Relaxed surfaces of HfTi5C3 (C2/m)

Miller indices refer to the conventional cell with roughly a = 9.7 Å, b = 7.1 Å, c = 8.0 Å, beta = 115.7°. A slab's termination, or an adsorbate's site, needn't be the most stable one. Unless it was free, the lattice is the bulk crystal's, which may come from another functional.

A (11-1) slab (24 C, 8 Hf and 40 Ti atoms), relaxed in r2SCAN with the first 30 atoms held:
72
Lattice="8.1346 0 0 1.3986 11.923 0 0 0 25.2664" pbc="T T F"
Ti 1.001 1.273 11.085
Ti 6.682 3.278 11.106
Ti 4.224 5.276 11.135
Ti 1.7 7.235 11.085
Ti 7.381 9.239 11.106
Ti 4.923 11.238 11.135
Ti 6.332 0.29 11.595
Hf 3.831 2.317 11.612
Ti 1.386 4.265 11.602
Ti 7.032 6.251 11.595
Hf 4.531 8.278 11.612
Ti 2.085 10.227 11.602
C 0.11 0.07 12.586
C 5.759 2.126 12.633
C 0.809 6.031 12.586
C 6.458 8.088 12.633
C 3.273 4.182 12.681
C 3.972 10.144 12.681
Hf 7.686 1.935 13.655
Ti 5.185 3.962 13.671
Ti 2.697 5.949 13.664
Hf 8.385 7.897 13.655
Ti 5.885 9.924 13.671
Ti 3.396 11.91 13.664
Ti 7.993 4.937 14.132
Ti 8.692 10.899 14.132
Ti 4.835 0.975 14.16
Ti 2.382 2.979 14.181
Ti 5.535 6.936 14.16
Ti 3.081 8.94 14.181
Hf 2.501 5.697 8.606
Hf 3.249 11.607 8.618
Ti 7.462 1.741 8.844
Ti 4.996 3.735 8.839
Ti 8.191 7.698 8.824
Ti 5.678 9.707 8.849
Ti 4.603 0.651 9.001
Ti 2.164 2.715 9.007
Ti 7.752 4.639 9.014
Ti 5.351 6.698 9.013
Ti 2.808 8.614 9.021
Ti 8.539 10.692 9.038
C 5.679 2.053 9.832
C 8.816 6.018 9.85
C 3.917 9.945 9.929
C 2.822 1.012 10.047
C 0.394 3.023 10.081
C 6.023 5.033 10.091
C 3.538 6.946 10.053
C 1.057 9.005 10.084
C 6.762 10.971 10.092
C 3.025 1.209 15.182
C 0.545 3.268 15.214
C 6.194 5.18 15.176
C 3.688 7.191 15.185
C 1.26 9.201 15.219
C 6.853 11.165 15.175
C 0.165 0.269 15.337
C 3.4 4.196 15.417
C 6.538 8.161 15.434
Ti 1.274 1.6 16.245
Ti 5.076 11.444 16.228
Ti 6.866 3.515 16.253
Ti 4.465 5.575 16.252
Ti 1.918 7.498 16.259
Ti 7.614 9.562 16.265
Ti 6.538 0.507 16.418
Ti 4.026 2.516 16.443
Ti 7.221 6.479 16.428
Ti 4.755 8.472 16.422
Hf 2.231 10.53 16.648
Hf 1.581 4.517 16.66

A (11-1) slab with H added as an adsorbate (24 C, 1 H, 8 Hf and 40 Ti atoms), relaxed in r2SCAN with the first 51 atoms held:
73
Lattice="8.1346 0 0 1.3986 11.923 0 0 0 25.2664" pbc="T T F"
Hf 2.501 5.697 7.356
Hf 3.249 11.607 7.368
Ti 7.462 1.741 7.594
Ti 4.996 3.735 7.589
Ti 8.191 7.698 7.574
Ti 5.678 9.707 7.599
Ti 4.603 0.651 7.751
Ti 2.164 2.715 7.757
Ti 7.752 4.639 7.764
Ti 5.351 6.698 7.763
Ti 2.808 8.614 7.771
Ti 8.539 10.692 7.788
C 5.679 2.053 8.582
C 8.816 6.018 8.6
C 3.917 9.945 8.679
C 2.822 1.012 8.797
C 0.394 3.023 8.831
C 6.023 5.033 8.841
C 3.538 6.946 8.803
C 1.057 9.005 8.834
C 6.762 10.971 8.842
Ti 1.001 1.273 9.835
Ti 1.7 7.235 9.835
Ti 6.682 3.278 9.856
Ti 4.224 5.276 9.885
Ti 7.381 9.239 9.856
Ti 4.923 11.238 9.885
Ti 6.332 0.29 10.345
Ti 7.032 6.251 10.345
Hf 3.831 2.317 10.362
Ti 1.386 4.265 10.352
Hf 4.531 8.278 10.362
Ti 2.085 10.227 10.352
C 0.11 0.07 11.336
C 0.809 6.031 11.336
C 5.759 2.126 11.383
C 3.273 4.182 11.431
C 6.458 8.088 11.383
C 3.972 10.144 11.431
Hf 7.686 1.935 12.405
Ti 5.185 3.962 12.421
Ti 2.697 5.949 12.414
Hf 8.385 7.897 12.405
Ti 5.885 9.924 12.421
Ti 3.396 11.91 12.414
Ti 4.835 0.975 12.91
Ti 2.382 2.979 12.931
Ti 7.993 4.937 12.882
Ti 5.535 6.936 12.91
Ti 3.081 8.94 12.931
Ti 8.692 10.899 12.882
C 3.03 1.206 13.942
C 6.191 5.178 13.925
C 3.683 7.194 13.945
C 6.866 11.186 13.909
C 0.544 3.269 13.962
C 1.263 9.201 13.988
C 0.184 0.273 14.056
C 6.581 8.144 14.149
C 3.401 4.189 14.178
Ti 1.28 1.598 14.998
Ti 6.859 3.508 15.002
Ti 4.458 5.586 15.004
Ti 1.906 7.487 14.992
Ti 7.558 9.596 15.028
Ti 5.086 11.372 14.964
Ti 6.581 0.539 15.144
Ti 4.821 8.502 15.141
Ti 4.011 2.519 15.196
Ti 7.212 6.463 15.183
Hf 1.569 4.52 15.41
Hf 2.196 10.562 15.391
H 5.847 9.916 16.052

A (11-1) slab with H added as an adsorbate (24 C, 1 H, 8 Hf and 40 Ti atoms), relaxed in r2SCAN with the first 51 atoms held:
73
Lattice="8.1346 0 0 1.3986 11.923 0 0 0 25.2664" pbc="T T F"
Hf 2.501 5.697 7.356
Hf 3.249 11.607 7.368
Ti 7.462 1.741 7.594
Ti 4.996 3.735 7.589
Ti 8.191 7.698 7.574
Ti 5.678 9.707 7.599
Ti 4.603 0.651 7.751
Ti 2.164 2.715 7.757
Ti 7.752 4.639 7.764
Ti 5.351 6.698 7.763
Ti 2.808 8.614 7.771
Ti 8.539 10.692 7.788
C 5.679 2.053 8.582
C 8.816 6.018 8.6
C 3.917 9.945 8.679
C 2.822 1.012 8.797
C 0.394 3.023 8.831
C 6.023 5.033 8.841
C 3.538 6.946 8.803
C 1.057 9.005 8.834
C 6.762 10.971 8.842
Ti 1.001 1.273 9.835
Ti 1.7 7.235 9.835
Ti 6.682 3.278 9.856
Ti 4.224 5.276 9.885
Ti 7.381 9.239 9.856
Ti 4.923 11.238 9.885
Ti 6.332 0.29 10.345
Ti 7.032 6.251 10.345
Hf 3.831 2.317 10.362
Ti 1.386 4.265 10.352
Hf 4.531 8.278 10.362
Ti 2.085 10.227 10.352
C 0.11 0.07 11.336
C 0.809 6.031 11.336
C 5.759 2.126 11.383
C 3.273 4.182 11.431
C 6.458 8.088 11.383
C 3.972 10.144 11.431
Hf 7.686 1.935 12.405
Ti 5.185 3.962 12.421
Ti 2.697 5.949 12.414
Hf 8.385 7.897 12.405
Ti 5.885 9.924 12.421
Ti 3.396 11.91 12.414
Ti 4.835 0.975 12.91
Ti 2.382 2.979 12.931
Ti 7.993 4.937 12.882
Ti 5.535 6.936 12.91
Ti 3.081 8.94 12.931
Ti 8.692 10.899 12.882
C 3.028 1.212 13.947
C 6.197 5.181 13.929
C 3.69 7.193 13.93
C 6.858 11.166 13.94
C 0.545 3.269 13.969
C 1.261 9.202 13.968
C 0.167 0.266 14.092
C 3.387 4.199 14.179
C 6.542 8.162 14.177
Ti 5.017 11.365 14.897
Ti 1.289 1.59 14.999
Ti 6.857 3.506 15.014
Ti 4.457 5.588 15.001
Ti 1.915 7.495 15.002
Ti 7.612 9.563 15.017
Ti 6.544 0.556 15.139
Ti 4.078 2.535 15.155
Ti 7.209 6.473 15.187
Ti 4.767 8.448 15.195
Hf 1.571 4.514 15.416
Hf 2.225 10.527 15.407
H 5.828 2.191 16.036

A (11-1) slab with H added as an adsorbate (24 C, 1 H, 8 Hf and 40 Ti atoms), relaxed in r2SCAN with the first 51 atoms held:
73
Lattice="8.1346 0 0 1.3986 11.923 0 0 0 25.2664" pbc="T T F"
Hf 2.501 5.697 7.356
Hf 3.249 11.607 7.368
Ti 7.462 1.741 7.594
Ti 4.996 3.735 7.589
Ti 8.191 7.698 7.574
Ti 5.678 9.707 7.599
Ti 4.603 0.651 7.751
Ti 2.164 2.715 7.757
Ti 7.752 4.639 7.764
Ti 5.351 6.698 7.763
Ti 2.808 8.614 7.771
Ti 8.539 10.692 7.788
C 5.679 2.053 8.582
C 8.816 6.018 8.6
C 3.917 9.945 8.679
C 2.822 1.012 8.797
C 0.394 3.023 8.831
C 6.023 5.033 8.841
C 3.538 6.946 8.803
C 1.057 9.005 8.834
C 6.762 10.971 8.842
Ti 1.001 1.273 9.835
Ti 1.7 7.235 9.835
Ti 6.682 3.278 9.856
Ti 4.224 5.276 9.885
Ti 7.381 9.239 9.856
Ti 4.923 11.238 9.885
Ti 6.332 0.29 10.345
Ti 7.032 6.251 10.345
Hf 3.831 2.317 10.362
Ti 1.386 4.265 10.352
Hf 4.531 8.278 10.362
Ti 2.085 10.227 10.352
C 0.11 0.07 11.336
C 0.809 6.031 11.336
C 5.759 2.126 11.383
C 3.273 4.182 11.431
C 6.458 8.088 11.383
C 3.972 10.144 11.431
Hf 7.686 1.935 12.405
Ti 5.185 3.962 12.421
Ti 2.697 5.949 12.414
Hf 8.385 7.897 12.405
Ti 5.885 9.924 12.421
Ti 3.396 11.91 12.414
Ti 4.835 0.975 12.91
Ti 2.382 2.979 12.931
Ti 7.993 4.937 12.882
Ti 5.535 6.936 12.91
Ti 3.081 8.94 12.931
Ti 8.692 10.899 12.882
C 6.204 5.178 13.938
C 3.691 7.194 13.934
C 6.85 11.171 13.934
C 3.03 1.219 13.958
C 0.556 3.289 13.953
C 1.258 9.198 13.968
C 0.21 0.247 14.061
C 3.42 4.218 14.11
C 6.541 8.164 14.185
Ti 1.222 1.635 15.013
Ti 6.889 3.446 14.996
Ti 4.472 5.572 15.004
Ti 1.924 7.509 15.023
Ti 7.609 9.575 15.016
Ti 5.076 11.445 14.973
Ti 6.602 0.552 15.133
Ti 3.987 2.559 15.196
Ti 7.206 6.491 15.176
Ti 4.747 8.472 15.174
Hf 1.639 4.56 15.376
Hf 2.248 10.507 15.389
H 7.639 1.948 16.057

A (11-1) slab with OH added as an adsorbate (24 C, 1 H, 8 Hf, 1 O and 40 Ti atoms), relaxed in r2SCAN with the first 51 atoms held:
74
Lattice="8.1346 0 0 1.3986 11.923 0 0 0 25.2664" pbc="T T F"
Hf 2.501 5.697 7.356
Hf 3.249 11.607 7.368
Ti 7.462 1.741 7.594
Ti 4.996 3.735 7.589
Ti 8.191 7.698 7.574
Ti 5.678 9.707 7.599
Ti 4.603 0.651 7.751
Ti 2.164 2.715 7.757
Ti 7.752 4.639 7.764
Ti 5.351 6.698 7.763
Ti 2.808 8.614 7.771
Ti 8.539 10.692 7.788
C 5.679 2.053 8.582
C 8.816 6.018 8.6
C 3.917 9.945 8.679
C 2.822 1.012 8.797
C 0.394 3.023 8.831
C 6.023 5.033 8.841
C 3.538 6.946 8.803
C 1.057 9.005 8.834
C 6.762 10.971 8.842
Ti 1.001 1.273 9.835
Ti 1.7 7.235 9.835
Ti 6.682 3.278 9.856
Ti 4.224 5.276 9.885
Ti 7.381 9.239 9.856
Ti 4.923 11.238 9.885
Ti 6.332 0.29 10.345
Ti 7.032 6.251 10.345
Hf 3.831 2.317 10.362
Ti 1.386 4.265 10.352
Hf 4.531 8.278 10.362
Ti 2.085 10.227 10.352
C 0.11 0.07 11.336
C 0.809 6.031 11.336
C 5.759 2.126 11.383
C 3.273 4.182 11.431
C 6.458 8.088 11.383
C 3.972 10.144 11.431
Hf 7.686 1.935 12.405
Ti 5.185 3.962 12.421
Ti 2.697 5.949 12.414
Hf 8.385 7.897 12.405
Ti 5.885 9.924 12.421
Ti 3.396 11.91 12.414
Ti 4.835 0.975 12.91
Ti 2.382 2.979 12.931
Ti 7.993 4.937 12.882
Ti 5.535 6.936 12.91
Ti 3.081 8.94 12.931
Ti 8.692 10.899 12.882
C 3.028 1.217 13.931
C 6.197 5.178 13.93
C 3.694 7.189 13.938
C 6.859 11.161 13.934
C 0.55 3.269 13.962
C 1.243 9.201 13.988
C 0.159 0.273 14.098
C 3.402 4.199 14.163
C 6.533 8.159 14.172
Ti 1.286 1.605 14.995
Ti 6.898 3.517 15.024
Ti 4.466 5.572 15.001
Ti 1.927 7.487 15.001
Ti 7.596 9.554 15.036
Ti 5.092 11.502 15.015
Ti 6.515 0.501 15.183
Ti 4.076 2.515 15.174
Ti 7.225 6.482 15.163
Ti 4.751 8.488 15.161
Hf 1.591 4.527 15.407
Hf 2.254 10.521 15.367
O 8.543 10.883 16.484
H 8.386 10.866 17.433

A (11-1) slab with OH added as an adsorbate (24 C, 1 H, 8 Hf, 1 O and 40 Ti atoms), relaxed in r2SCAN with the first 51 atoms held:
74
Lattice="8.1346 0 0 1.3986 11.923 0 0 0 25.2664" pbc="T T F"
Hf 2.501 5.697 7.356
Hf 3.249 11.607 7.368
Ti 7.462 1.741 7.594
Ti 4.996 3.735 7.589
Ti 8.191 7.698 7.574
Ti 5.678 9.707 7.599
Ti 4.603 0.651 7.751
Ti 2.164 2.715 7.757
Ti 7.752 4.639 7.764
Ti 5.351 6.698 7.763
Ti 2.808 8.614 7.771
Ti 8.539 10.692 7.788
C 5.679 2.053 8.582
C 8.816 6.018 8.6
C 3.917 9.945 8.679
C 2.822 1.012 8.797
C 0.394 3.023 8.831
C 6.023 5.033 8.841
C 3.538 6.946 8.803
C 1.057 9.005 8.834
C 6.762 10.971 8.842
Ti 1.001 1.273 9.835
Ti 1.7 7.235 9.835
Ti 6.682 3.278 9.856
Ti 4.224 5.276 9.885
Ti 7.381 9.239 9.856
Ti 4.923 11.238 9.885
Ti 6.332 0.29 10.345
Ti 7.032 6.251 10.345
Hf 3.831 2.317 10.362
Ti 1.386 4.265 10.352
Hf 4.531 8.278 10.362
Ti 2.085 10.227 10.352
C 0.11 0.07 11.336
C 0.809 6.031 11.336
C 5.759 2.126 11.383
C 3.273 4.182 11.431
C 6.458 8.088 11.383
C 3.972 10.144 11.431
Hf 7.686 1.935 12.405
Ti 5.185 3.962 12.421
Ti 2.697 5.949 12.414
Hf 8.385 7.897 12.405
Ti 5.885 9.924 12.421
Ti 3.396 11.91 12.414
Ti 4.835 0.975 12.91
Ti 2.382 2.979 12.931
Ti 7.993 4.937 12.882
Ti 5.535 6.936 12.91
Ti 3.081 8.94 12.931
Ti 8.692 10.899 12.882
C 3.012 1.189 13.921
C 6.195 5.188 13.925
C 3.685 7.194 13.924
C 6.848 11.152 13.921
C 0.558 3.265 13.963
C 1.256 9.203 13.964
C 0.143 0.278 14.106
C 3.426 4.165 14.205
C 6.532 8.168 14.181
Ti 5.001 11.339 14.871
Ti 1.302 1.579 14.991
Ti 6.907 3.56 15.034
Ti 4.452 5.608 14.988
Ti 1.925 7.512 15.02
Ti 7.61 9.562 15.02
Ti 6.499 0.549 15.134
Ti 4.055 2.471 15.165
Ti 7.223 6.474 15.183
Ti 4.761 8.438 15.21
Hf 1.583 4.519 15.406
Hf 2.218 10.53 15.401
O 5.86 2.252 16.267
H 5.928 2.302 17.229

A (11-1) slab with OH added as an adsorbate (24 C, 1 H, 8 Hf, 1 O and 40 Ti atoms), relaxed in r2SCAN with the first 51 atoms held:
74
Lattice="8.1346 0 0 1.3986 11.923 0 0 0 25.2664" pbc="T T F"
Hf 2.501 5.697 7.356
Hf 3.249 11.607 7.368
Ti 7.462 1.741 7.594
Ti 4.996 3.735 7.589
Ti 8.191 7.698 7.574
Ti 5.678 9.707 7.599
Ti 4.603 0.651 7.751
Ti 2.164 2.715 7.757
Ti 7.752 4.639 7.764
Ti 5.351 6.698 7.763
Ti 2.808 8.614 7.771
Ti 8.539 10.692 7.788
C 5.679 2.053 8.582
C 8.816 6.018 8.6
C 3.917 9.945 8.679
C 2.822 1.012 8.797
C 0.394 3.023 8.831
C 6.023 5.033 8.841
C 3.538 6.946 8.803
C 1.057 9.005 8.834
C 6.762 10.971 8.842
Ti 1.001 1.273 9.835
Ti 1.7 7.235 9.835
Ti 6.682 3.278 9.856
Ti 4.224 5.276 9.885
Ti 7.381 9.239 9.856
Ti 4.923 11.238 9.885
Ti 6.332 0.29 10.345
Ti 7.032 6.251 10.345
Hf 3.831 2.317 10.362
Ti 1.386 4.265 10.352
Hf 4.531 8.278 10.362
Ti 2.085 10.227 10.352
C 0.11 0.07 11.336
C 0.809 6.031 11.336
C 5.759 2.126 11.383
C 3.273 4.182 11.431
C 6.458 8.088 11.383
C 3.972 10.144 11.431
Hf 7.686 1.935 12.405
Ti 5.185 3.962 12.421
Ti 2.697 5.949 12.414
Hf 8.385 7.897 12.405
Ti 5.885 9.924 12.421
Ti 3.396 11.91 12.414
Ti 4.835 0.975 12.91
Ti 2.382 2.979 12.931
Ti 7.993 4.937 12.882
Ti 5.535 6.936 12.91
Ti 3.081 8.94 12.931
Ti 8.692 10.899 12.882
C 3.027 1.219 13.944
C 6.202 5.199 13.911
C 3.7 7.195 13.945
C 6.849 11.173 13.939
C 0.539 3.263 13.96
C 1.268 9.195 13.969
C 0.187 0.27 14.073
C 3.364 4.25 14.125
C 6.534 8.199 14.141
Ti 1.272 1.613 15.013
Ti 4.516 5.52 15.046
Ti 1.966 7.524 15.046
Ti 7.624 9.566 15.013
Ti 5.064 11.465 14.967
Ti 6.584 0.492 15.143
Ti 6.851 3.595 15.06
Ti 7.257 6.551 15.144
Ti 4.018 2.615 15.182
Ti 4.772 8.424 15.2
Hf 1.532 4.538 15.382
Hf 2.248 10.526 15.391
O 5.21 3.889 16.335
H 5.301 3.874 17.293

A (11-1) slab (24 C, 8 Hf and 40 Ti atoms), relaxed in HSE06+D4 with the first 51 atoms held:
72
Lattice="8.1346 0 0 1.3986 11.923 0 0 0 25.2664" pbc="T T F"
Hf 2.501 5.697 7.356
Hf 3.249 11.607 7.368
Ti 7.462 1.741 7.594
Ti 4.996 3.735 7.589
Ti 8.191 7.698 7.574
Ti 5.678 9.707 7.599
Ti 4.603 0.651 7.751
Ti 2.164 2.715 7.757
Ti 7.752 4.639 7.764
Ti 5.351 6.698 7.763
Ti 2.808 8.614 7.771
Ti 8.539 10.692 7.788
C 5.679 2.053 8.582
C 8.816 6.018 8.6
C 3.917 9.945 8.679
C 2.822 1.012 8.797
C 0.394 3.023 8.831
C 6.023 5.033 8.841
C 3.538 6.946 8.803
C 1.057 9.005 8.834
C 6.762 10.971 8.842
Ti 1.001 1.273 9.835
Ti 1.7 7.235 9.835
Ti 6.682 3.278 9.856
Ti 4.224 5.276 9.885
Ti 7.381 9.239 9.856
Ti 4.923 11.238 9.885
Ti 6.332 0.29 10.345
Ti 7.032 6.251 10.345
Hf 3.831 2.317 10.362
Ti 1.386 4.265 10.352
Hf 4.531 8.278 10.362
Ti 2.085 10.227 10.352
C 0.11 0.07 11.336
C 0.809 6.031 11.336
C 5.759 2.126 11.383
C 3.273 4.182 11.431
C 6.458 8.088 11.383
C 3.972 10.144 11.431
Hf 7.686 1.935 12.405
Ti 5.185 3.962 12.421
Ti 2.697 5.949 12.414
Hf 8.385 7.897 12.405
Ti 5.885 9.924 12.421
Ti 3.396 11.91 12.414
Ti 4.835 0.975 12.91
Ti 2.382 2.979 12.931
Ti 7.993 4.937 12.882
Ti 5.535 6.936 12.91
Ti 3.081 8.94 12.931
Ti 8.692 10.899 12.882
C 3.028 1.215 13.918
C 0.552 3.275 13.946
C 6.196 5.183 13.904
C 3.689 7.193 13.915
C 1.263 9.212 13.95
C 6.863 11.173 13.905
C 0.172 0.276 14.052
C 3.413 4.209 14.116
C 6.544 8.16 14.173
Ti 1.271 1.603 14.954
Ti 6.896 3.534 14.976
Ti 4.47 5.574 14.963
Ti 1.938 7.537 14.983
Ti 7.619 9.569 14.973
Ti 5.109 11.473 14.957
Ti 6.559 0.503 15.13
Ti 4.015 2.54 15.149
Ti 4.77 8.464 15.133
Ti 7.199 6.479 15.158
Hf 1.591 4.524 15.388
Hf 2.236 10.54 15.384

A (11-1) slab with H added as an adsorbate (24 C, 1 H, 8 Hf and 40 Ti atoms), relaxed in HSE06+D4 with the first 51 atoms held:
73
Lattice="8.1346 0 0 1.3986 11.923 0 0 0 25.2664" pbc="T T F"
Hf 2.501 5.697 7.356
Hf 3.249 11.607 7.368
Ti 7.462 1.741 7.594
Ti 4.996 3.735 7.589
Ti 8.191 7.698 7.574
Ti 5.678 9.707 7.599
Ti 4.603 0.651 7.751
Ti 2.164 2.715 7.757
Ti 7.752 4.639 7.764
Ti 5.351 6.698 7.763
Ti 2.808 8.614 7.771
Ti 8.539 10.692 7.788
C 5.679 2.053 8.582
C 8.816 6.018 8.6
C 3.917 9.945 8.679
C 2.822 1.012 8.797
C 0.394 3.023 8.831
C 6.023 5.033 8.841
C 3.538 6.946 8.803
C 1.057 9.005 8.834
C 6.762 10.971 8.842
Ti 1.001 1.273 9.835
Ti 1.7 7.235 9.835
Ti 6.682 3.278 9.856
Ti 4.224 5.276 9.885
Ti 7.381 9.239 9.856
Ti 4.923 11.238 9.885
Ti 6.332 0.29 10.345
Ti 7.032 6.251 10.345
Hf 3.831 2.317 10.362
Ti 1.386 4.265 10.352
Hf 4.531 8.278 10.362
Ti 2.085 10.227 10.352
C 0.11 0.07 11.336
C 0.809 6.031 11.336
C 5.759 2.126 11.383
C 3.273 4.182 11.431
C 6.458 8.088 11.383
C 3.972 10.144 11.431
Hf 7.686 1.935 12.405
Ti 5.185 3.962 12.421
Ti 2.697 5.949 12.414
Hf 8.385 7.897 12.405
Ti 5.885 9.924 12.421
Ti 3.396 11.91 12.414
Ti 4.835 0.975 12.91
Ti 2.382 2.979 12.931
Ti 7.993 4.937 12.882
Ti 5.535 6.936 12.91
Ti 3.081 8.94 12.931
Ti 8.692 10.899 12.882
C 3.031 1.207 13.932
C 0.549 3.276 13.94
C 6.192 5.175 13.902
C 3.681 7.2 13.926
C 6.87 11.189 13.881
C 0.188 0.28 14.022
C 1.265 9.21 13.967
C 3.402 4.209 14.125
C 6.59 8.131 14.149
Ti 5.104 11.366 14.925
Ti 1.272 1.604 14.956
Ti 6.882 3.517 14.977
Ti 4.458 5.586 14.962
Ti 1.922 7.524 14.967
Ti 7.561 9.605 14.984
Ti 6.607 0.532 15.1
Ti 4.84 8.506 15.096
Ti 3.983 2.559 15.154
Ti 7.203 6.449 15.163
Hf 1.566 4.527 15.394
Hf 2.196 10.575 15.383
H 5.854 9.92 16.01

A (11-1) slab with OH added as an adsorbate (24 C, 1 H, 8 Hf, 1 O and 40 Ti atoms), relaxed in HSE06+D4 with the first 51 atoms held:
74
Lattice="8.1346 0 0 1.3986 11.923 0 0 0 25.2664" pbc="T T F"
Hf 2.501 5.697 7.356
Hf 3.249 11.607 7.368
Ti 7.462 1.741 7.594
Ti 4.996 3.735 7.589
Ti 8.191 7.698 7.574
Ti 5.678 9.707 7.599
Ti 4.603 0.651 7.751
Ti 2.164 2.715 7.757
Ti 7.752 4.639 7.764
Ti 5.351 6.698 7.763
Ti 2.808 8.614 7.771
Ti 8.539 10.692 7.788
C 5.679 2.053 8.582
C 8.816 6.018 8.6
C 3.917 9.945 8.679
C 2.822 1.012 8.797
C 0.394 3.023 8.831
C 6.023 5.033 8.841
C 3.538 6.946 8.803
C 1.057 9.005 8.834
C 6.762 10.971 8.842
Ti 1.001 1.273 9.835
Ti 1.7 7.235 9.835
Ti 6.682 3.278 9.856
Ti 4.224 5.276 9.885
Ti 7.381 9.239 9.856
Ti 4.923 11.238 9.885
Ti 6.332 0.29 10.345
Ti 7.032 6.251 10.345
Hf 3.831 2.317 10.362
Ti 1.386 4.265 10.352
Hf 4.531 8.278 10.362
Ti 2.085 10.227 10.352
C 0.11 0.07 11.336
C 0.809 6.031 11.336
C 5.759 2.126 11.383
C 3.273 4.182 11.431
C 6.458 8.088 11.383
C 3.972 10.144 11.431
Hf 7.686 1.935 12.405
Ti 5.185 3.962 12.421
Ti 2.697 5.949 12.414
Hf 8.385 7.897 12.405
Ti 5.885 9.924 12.421
Ti 3.396 11.91 12.414
Ti 4.835 0.975 12.91
Ti 2.382 2.979 12.931
Ti 7.993 4.937 12.882
Ti 5.535 6.936 12.91
Ti 3.081 8.94 12.931
Ti 8.692 10.899 12.882
C 3.011 1.185 13.9
C 0.568 3.269 13.944
C 6.195 5.193 13.9
C 3.689 7.198 13.901
C 1.258 9.213 13.944
C 6.855 11.153 13.898
C 0.146 0.286 14.066
C 3.447 4.161 14.174
C 6.539 8.164 14.171
Ti 5.031 11.358 14.845
Ti 1.297 1.575 14.949
Ti 4.452 5.614 14.948
Ti 6.922 3.571 14.997
Ti 1.95 7.547 14.993
Ti 7.619 9.565 14.979
Ti 6.509 0.553 15.098
Ti 4.045 2.467 15.127
Ti 7.207 6.467 15.167
Ti 4.782 8.436 15.174
Hf 1.587 4.52 15.387
Hf 2.22 10.542 15.387
O 5.867 2.272 16.202
H 5.95 2.336 17.16

A (11-1) slab with OH added as an adsorbate (24 C, 1 H, 8 Hf, 1 O and 40 Ti atoms), relaxed in HSE06+D4 with the first 51 atoms held:
74
Lattice="8.1346 0 0 1.3986 11.923 0 0 0 25.2664" pbc="T T F"
Hf 2.501 5.697 7.356
Hf 3.249 11.607 7.368
Ti 7.462 1.741 7.594
Ti 4.996 3.735 7.589
Ti 8.191 7.698 7.574
Ti 5.678 9.707 7.599
Ti 4.603 0.651 7.751
Ti 2.164 2.715 7.757
Ti 7.752 4.639 7.764
Ti 5.351 6.698 7.763
Ti 2.808 8.614 7.771
Ti 8.539 10.692 7.788
C 5.679 2.053 8.582
C 8.816 6.018 8.6
C 3.917 9.945 8.679
C 2.822 1.012 8.797
C 0.394 3.023 8.831
C 6.023 5.033 8.841
C 3.538 6.946 8.803
C 1.057 9.005 8.834
C 6.762 10.971 8.842
Ti 1.001 1.273 9.835
Ti 1.7 7.235 9.835
Ti 6.682 3.278 9.856
Ti 4.224 5.276 9.885
Ti 7.381 9.239 9.856
Ti 4.923 11.238 9.885
Ti 6.332 0.29 10.345
Ti 7.032 6.251 10.345
Hf 3.831 2.317 10.362
Ti 1.386 4.265 10.352
Hf 4.531 8.278 10.362
Ti 2.085 10.227 10.352
C 0.11 0.07 11.336
C 0.809 6.031 11.336
C 5.759 2.126 11.383
C 3.273 4.182 11.431
C 6.458 8.088 11.383
C 3.972 10.144 11.431
Hf 7.686 1.935 12.405
Ti 5.185 3.962 12.421
Ti 2.697 5.949 12.414
Hf 8.385 7.897 12.405
Ti 5.885 9.924 12.421
Ti 3.396 11.91 12.414
Ti 4.835 0.975 12.91
Ti 2.382 2.979 12.931
Ti 7.993 4.937 12.882
Ti 5.535 6.936 12.91
Ti 3.081 8.94 12.931
Ti 8.692 10.899 12.882
C 3.033 1.224 13.912
C 0.558 3.276 13.944
C 6.2 5.18 13.913
C 3.697 7.192 13.922
C 6.863 11.171 13.916
C 1.245 9.209 13.97
C 0.168 0.28 14.063
C 3.411 4.214 14.111
C 6.539 8.155 14.167
Ti 1.287 1.606 14.958
Ti 6.929 3.515 14.991
Ti 4.467 5.57 14.958
Ti 1.946 7.519 14.971
Ti 7.603 9.565 14.991
Ti 5.106 11.529 14.992
Ti 6.53 0.507 15.132
Ti 4.055 2.544 15.137
Ti 7.214 6.487 15.134
Ti 4.766 8.499 15.11
Hf 2.263 10.534 15.344
Hf 1.61 4.522 15.396
O 8.518 10.89 16.425
H 8.365 10.899 17.373

A (11-1) slab (24 C, 8 Hf and 40 Ti atoms), relaxed in r2SCAN with the first 39 atoms held:
72
Lattice="8.1346 0 0 1.3986 11.923 0 0 0 25.2664" pbc="T T F"
Hf 2.501 5.697 7.356
Hf 3.249 11.607 7.368
Ti 7.462 1.741 7.594
Ti 4.996 3.735 7.589
Ti 8.191 7.698 7.574
Ti 5.678 9.707 7.599
Ti 4.603 0.651 7.751
Ti 2.164 2.715 7.757
Ti 7.752 4.639 7.764
Ti 5.351 6.698 7.763
Ti 2.808 8.614 7.771
Ti 8.539 10.692 7.788
C 5.679 2.053 8.582
C 8.816 6.018 8.6
C 3.917 9.945 8.679
C 2.822 1.012 8.797
C 0.394 3.023 8.831
C 6.023 5.033 8.841
C 3.538 6.946 8.803
C 1.057 9.005 8.834
C 6.762 10.971 8.842
Ti 1.001 1.273 9.835
Ti 1.7 7.235 9.835
Ti 6.682 3.278 9.856
Ti 4.224 5.276 9.885
Ti 7.381 9.239 9.856
Ti 4.923 11.238 9.885
Ti 6.332 0.29 10.345
Ti 7.032 6.251 10.345
Hf 3.831 2.317 10.362
Ti 1.386 4.265 10.352
Hf 4.531 8.278 10.362
Ti 2.085 10.227 10.352
C 0.11 0.07 11.336
C 0.809 6.031 11.336
C 5.759 2.126 11.383
C 3.273 4.182 11.431
C 6.458 8.088 11.383
C 3.972 10.144 11.431
Hf 7.645 1.868 12.54
Ti 5.064 3.905 12.579
Ti 2.679 5.825 12.569
Hf 8.314 7.858 12.552
Ti 5.869 9.777 12.59
Ti 3.279 11.859 12.563
Ti 4.788 0.903 12.799
Ti 2.298 2.926 12.849
Ti 7.977 4.889 12.809
Ti 5.484 6.85 12.81
Ti 8.681 10.829 12.837
Ti 3.06 8.934 12.887
C 3.014 1.185 13.928
C 6.187 5.148 13.925
C 3.671 7.173 13.934
C 6.839 11.146 13.934
C 0.508 3.248 13.996
C 1.257 9.164 14.013
C 0.16 0.222 14.079
C 3.36 4.192 14.07
C 6.515 8.144 14.093
Ti 1.272 1.576 15.012
Ti 4.447 5.548 14.998
Ti 1.94 7.481 15.044
Ti 7.588 9.529 15.026
Ti 5.064 11.436 14.984
Ti 6.542 0.467 15.139
Ti 4.009 2.538 15.113
Ti 6.862 3.535 15.05
Ti 7.167 6.489 15.137
Ti 4.77 8.422 15.137
Hf 1.61 4.493 15.38
Hf 2.215 10.516 15.406
